Relaxed structures from a DFT study of interstitial B at the (112)[1-10] symmetric tilt grain boundary in C11b MoSi2

They can include metastable forms and reference structures, such as a clean host or a free molecule. Learned potentials proposed many of the starting structures, and made any amorphous part.

A bicrystal and its third vector (BMo56Si112), relaxed in r2SCAN:
169
Lattice="9.056 0 0 4.528 9.0347 0 0 0 28.231" pbc="T T T"
Mo 1.132 0.514 0
Mo 5.66 0.514 0
Mo 5.66 5.031 0
Mo 10.188 5.031 0
Si 3.396 4.012 1.129
Si 7.924 4.012 1.129
Si 7.924 8.529 1.129
Si 12.452 8.529 1.129
Si 5.66 2.733 1.342
Si 10.188 2.733 1.341
Si 5.66 7.25 1.342
Si 10.188 7.251 1.342
Mo 3.396 1.69 2.204
Mo 7.924 1.69 2.204
Mo 3.396 6.207 2.204
Mo 7.924 6.207 2.204
Si 1.132 0.558 2.742
Si 5.66 0.558 2.743
Si 5.66 5.076 2.743
Si 10.188 5.076 2.743
Si 3.397 3.955 3.556
Si 7.924 3.955 3.556
Si 7.924 8.471 3.555
Si 12.452 8.471 3.555
Mo 5.66 2.821 4.095
Mo 10.188 2.82 4.094
Mo 5.66 7.338 4.094
Mo 10.189 7.338 4.094
Si 3.397 1.702 4.741
Si 7.924 1.702 4.741
Si 3.396 6.22 4.741
Si 7.925 6.22 4.741
Si 1.132 0.55 5.409
Si 5.66 0.552 5.41
Si 5.66 5.069 5.411
Si 10.188 5.069 5.409
Mo 3.396 3.957 6.094
Mo 7.925 3.957 6.094
Mo 7.925 8.474 6.095
Mo 12.451 8.474 6.095
Si 5.66 2.839 6.701
Si 10.188 2.837 6.692
Si 5.66 7.353 6.699
Si 10.188 7.356 6.701
Si 3.398 1.687 7.393
Si 7.923 1.687 7.393
Si 3.396 6.204 7.394
Si 7.924 6.204 7.394
Mo 1.132 0.568 8.018
Mo 5.66 0.573 8.025
Mo 5.66 5.089 8.019
Mo 10.188 5.087 8.025
Si 3.401 3.976 8.687
Si 7.92 3.976 8.687
Si 7.924 8.491 8.684
Si 12.452 8.491 8.684
Si 10.188 2.807 9.308
Si 5.66 2.825 9.361
Si 5.66 7.339 9.355
Si 10.188 7.344 9.357
Mo 3.384 1.713 10.023
Mo 7.936 1.713 10.023
Mo 3.392 6.219 10.023
Mo 7.928 6.219 10.023
Si 1.132 0.571 10.549
Si 5.66 0.573 10.549
Si 10.188 5.088 10.539
Si 5.66 5.09 10.556
Si 3.409 3.968 11.347
Si 7.91 3.967 11.346
Si 7.922 8.481 11.354
Si 12.454 8.481 11.354
Mo 5.66 2.841 11.908
Mo 5.66 7.349 11.895
Mo 10.188 7.363 11.897
Mo 10.188 2.835 11.972
Si 3.431 1.759 12.742
Si 7.888 1.759 12.741
Si 3.407 6.31 12.76
Si 7.914 6.309 12.759
Si 1.131 0.495 12.985
Si 5.66 0.513 12.985
Si 5.66 5.065 13.009
Si 10.189 5.1 12.97
B 10.187 3.183 14.115
Mo 3.279 3.961 14.115
Mo 8.04 3.961 14.115
Mo 7.92 8.541 14.115
Mo 12.455 8.541 14.115
Si 1.131 0.495 15.246
Si 5.659 0.514 15.246
Si 5.66 5.065 15.221
Si 10.188 5.1 15.261
Si 3.431 1.759 15.489
Si 7.888 1.76 15.489
Si 3.406 6.31 15.471
Si 7.914 6.309 15.471
Mo 5.659 2.842 16.322
Mo 10.187 2.836 16.258
Mo 5.66 7.349 16.336
Mo 10.188 7.363 16.334
Si 3.409 3.967 16.884
Si 7.91 3.967 16.884
Si 7.922 8.481 16.877
Si 12.453 8.482 16.877
Si 1.132 0.571 17.682
Si 5.659 0.573 17.681
Si 5.66 5.09 17.674
Si 10.188 5.088 17.692
Mo 3.384 1.713 18.207
Mo 7.936 1.713 18.207
Mo 3.391 6.219 18.208
Mo 7.928 6.219 18.208
Si 5.66 2.825 18.87
Si 10.188 2.807 18.922
Si 5.66 7.339 18.876
Si 10.188 7.344 18.874
Si 3.4 3.976 19.543
Si 7.919 3.976 19.543
Si 7.924 8.491 19.546
Si 12.452 8.491 19.546
Mo 1.132 0.568 20.212
Mo 5.66 0.573 20.206
Mo 5.66 5.089 20.211
Mo 10.188 5.087 20.206
Si 3.397 1.687 20.838
Si 7.922 1.687 20.838
Si 3.396 6.204 20.837
Si 7.924 6.204 20.837
Si 5.66 2.839 21.529
Si 10.188 2.837 21.539
Si 5.66 7.353 21.532
Si 10.188 7.356 21.53
Mo 3.396 3.957 22.137
Mo 7.924 3.957 22.137
Mo 7.925 8.474 22.136
Mo 12.451 8.474 22.136
Si 1.132 0.55 22.821
Si 5.66 0.552 22.82
Si 5.66 5.069 22.82
Si 10.188 5.069 22.822
Si 3.397 1.702 23.49
Si 7.924 1.702 23.49
Si 3.396 6.22 23.489
Si 7.924 6.22 23.489
Mo 5.66 2.821 24.135
Mo 10.188 2.82 24.137
Mo 5.66 7.338 24.137
Mo 10.188 7.338 24.136
Si 3.396 3.955 24.675
Si 7.924 3.955 24.675
Si 7.924 8.471 24.675
Si 12.452 8.471 24.676
Si 1.132 0.558 25.488
Si 5.66 0.558 25.488
Si 5.66 5.076 25.487
Si 10.188 5.076 25.488
Mo 3.396 1.69 26.027
Mo 7.924 1.69 26.027
Mo 3.396 6.207 26.027
Mo 7.924 6.207 26.027
Si 5.66 2.733 26.889
Si 10.188 2.733 26.889
Si 5.66 7.25 26.889
Si 10.188 7.251 26.888
Si 3.396 4.012 27.102
Si 7.924 4.012 27.102
Si 7.924 8.529 27.102
Si 12.452 8.529 27.102

A bicrystal and its third vector (BMo28Si56), relaxed in r2SCAN:
85
Lattice="4.528 4.5174 0.0002 -4.528 4.5174 -0.0003 0.0016 -0.0005 28.27" pbc="T T T"
Mo -3.395 5.023 0.001
Mo 1.133 5.023 0.002
Si -1.132 4.005 1.13
Si 3.396 4.005 1.131
Si 1.132 2.726 1.345
Si 1.132 7.244 1.345
Mo -1.133 1.682 2.207
Mo -1.133 6.2 2.207
Si -3.397 5.069 2.745
Si 1.131 5.069 2.745
Si -1.133 3.949 3.558
Si 3.395 3.949 3.558
Mo 1.131 2.815 4.098
Mo 1.131 7.333 4.099
Si -1.134 1.697 4.743
Si -1.134 6.215 4.743
Si -3.398 5.064 5.414
Si 1.13 5.063 5.411
Mo -1.134 3.954 6.099
Mo 3.394 3.954 6.1
Si 1.13 2.834 6.697
Si 1.13 7.351 6.702
Si -1.136 1.684 7.394
Si -1.133 6.201 7.394
Mo -3.398 5.087 8.025
Mo 1.13 5.087 8.034
Si -1.139 3.973 8.69
Si 3.398 3.973 8.69
Si 1.13 2.808 9.312
Si 1.129 7.343 9.364
Mo -1.127 1.708 10.03
Mo -1.142 6.226 10.03
Si 1.13 5.082 10.549
Si -3.398 5.095 10.568
Si -1.151 3.964 11.352
Si 3.411 3.963 11.351
Mo 1.13 7.363 11.904
Mo 1.13 2.833 11.964
Si -1.155 1.758 12.746
Si -1.112 6.274 12.746
Si -3.401 5.052 13.034
Si 1.132 5.091 12.988
B 1.134 3.156 14.136
Mo -1.019 3.976 14.138
Mo 3.286 3.976 14.134
Si -3.387 5.052 15.238
Si 1.135 5.09 15.285
Si -1.149 1.756 15.526
Si -1.106 6.275 15.526
Mo 1.136 2.832 16.308
Mo 1.137 7.362 16.369
Si -1.144 3.962 16.921
Si 3.418 3.962 16.921
Si -3.391 5.094 17.704
Si 1.137 5.081 17.724
Mo -1.12 1.707 18.242
Mo -1.134 6.225 18.242
Si 1.137 7.342 18.909
Si 1.137 2.807 18.96
Si -1.131 3.972 19.583
Si 3.405 3.972 19.583
Mo -3.391 5.085 20.247
Mo 1.137 5.086 20.239
Si -1.128 1.683 20.878
Si -1.125 6.2 20.878
Si 1.137 2.833 21.576
Si 1.137 7.35 21.571
Mo -1.127 3.952 22.173
Mo 3.402 3.952 22.173
Si -3.39 5.063 22.859
Si 1.137 5.062 22.862
Si -1.127 1.697 23.53
Si -1.127 6.214 23.529
Mo 1.138 2.815 24.175
Mo 1.138 7.332 24.174
Si -1.127 3.948 24.715
Si 3.402 3.948 24.715
Si -3.391 5.068 25.527
Si 1.137 5.068 25.528
Mo -1.126 1.682 26.065
Mo -1.126 6.199 26.065
Si 1.137 2.725 26.929
Si 1.137 7.243 26.929
Si -1.127 4.005 27.142
Si 3.401 4.005 27.142

A bicrystal and its third vector (BMo14Si28), relaxed in r2SCAN:
43
Lattice="4.528 0 0 0 4.5174 -0.0001 0.0001 -0.0003 28.311" pbc="T T T"
Mo 1.132 0.504 0
Si 3.395 4.006 1.129
Si 1.131 2.728 1.339
Mo 3.395 1.686 2.211
Si 1.131 0.554 2.742
Si 3.394 3.952 3.555
Mo 1.13 2.819 4.104
Si 3.394 1.699 4.741
Si 1.13 0.548 5.409
Mo 3.394 3.958 6.106
Si 1.13 2.835 6.694
Si 3.394 1.686 7.387
Mo 1.13 0.574 8.039
Si 3.394 3.975 8.69
Si 1.13 2.816 9.315
Mo 3.395 1.714 10.04
Si 1.131 0.568 10.568
Si 3.395 3.964 11.349
Mo 1.131 2.837 11.976
Si 3.395 1.719 12.733
Si 1.13 0.577 13.038
B 1.132 3.165 14.156
Mo 3.396 3.968 14.152
Si 1.134 0.576 15.274
Si 3.398 1.718 15.578
Mo 1.134 2.836 16.336
Si 3.398 3.963 16.963
Si 1.134 0.567 17.744
Mo 3.398 1.713 18.271
Si 1.134 2.815 18.997
Si 3.398 3.975 19.622
Mo 1.134 0.574 20.273
Si 3.398 1.686 20.925
Si 1.134 2.834 21.618
Mo 3.398 3.957 22.205
Si 1.134 0.548 22.903
Si 3.398 1.699 23.57
Mo 1.133 2.818 24.207
Si 3.397 3.952 24.756
Si 1.133 0.553 25.569
Mo 3.397 1.686 26.1
Si 1.133 2.728 26.972
Si 3.396 4.006 27.183
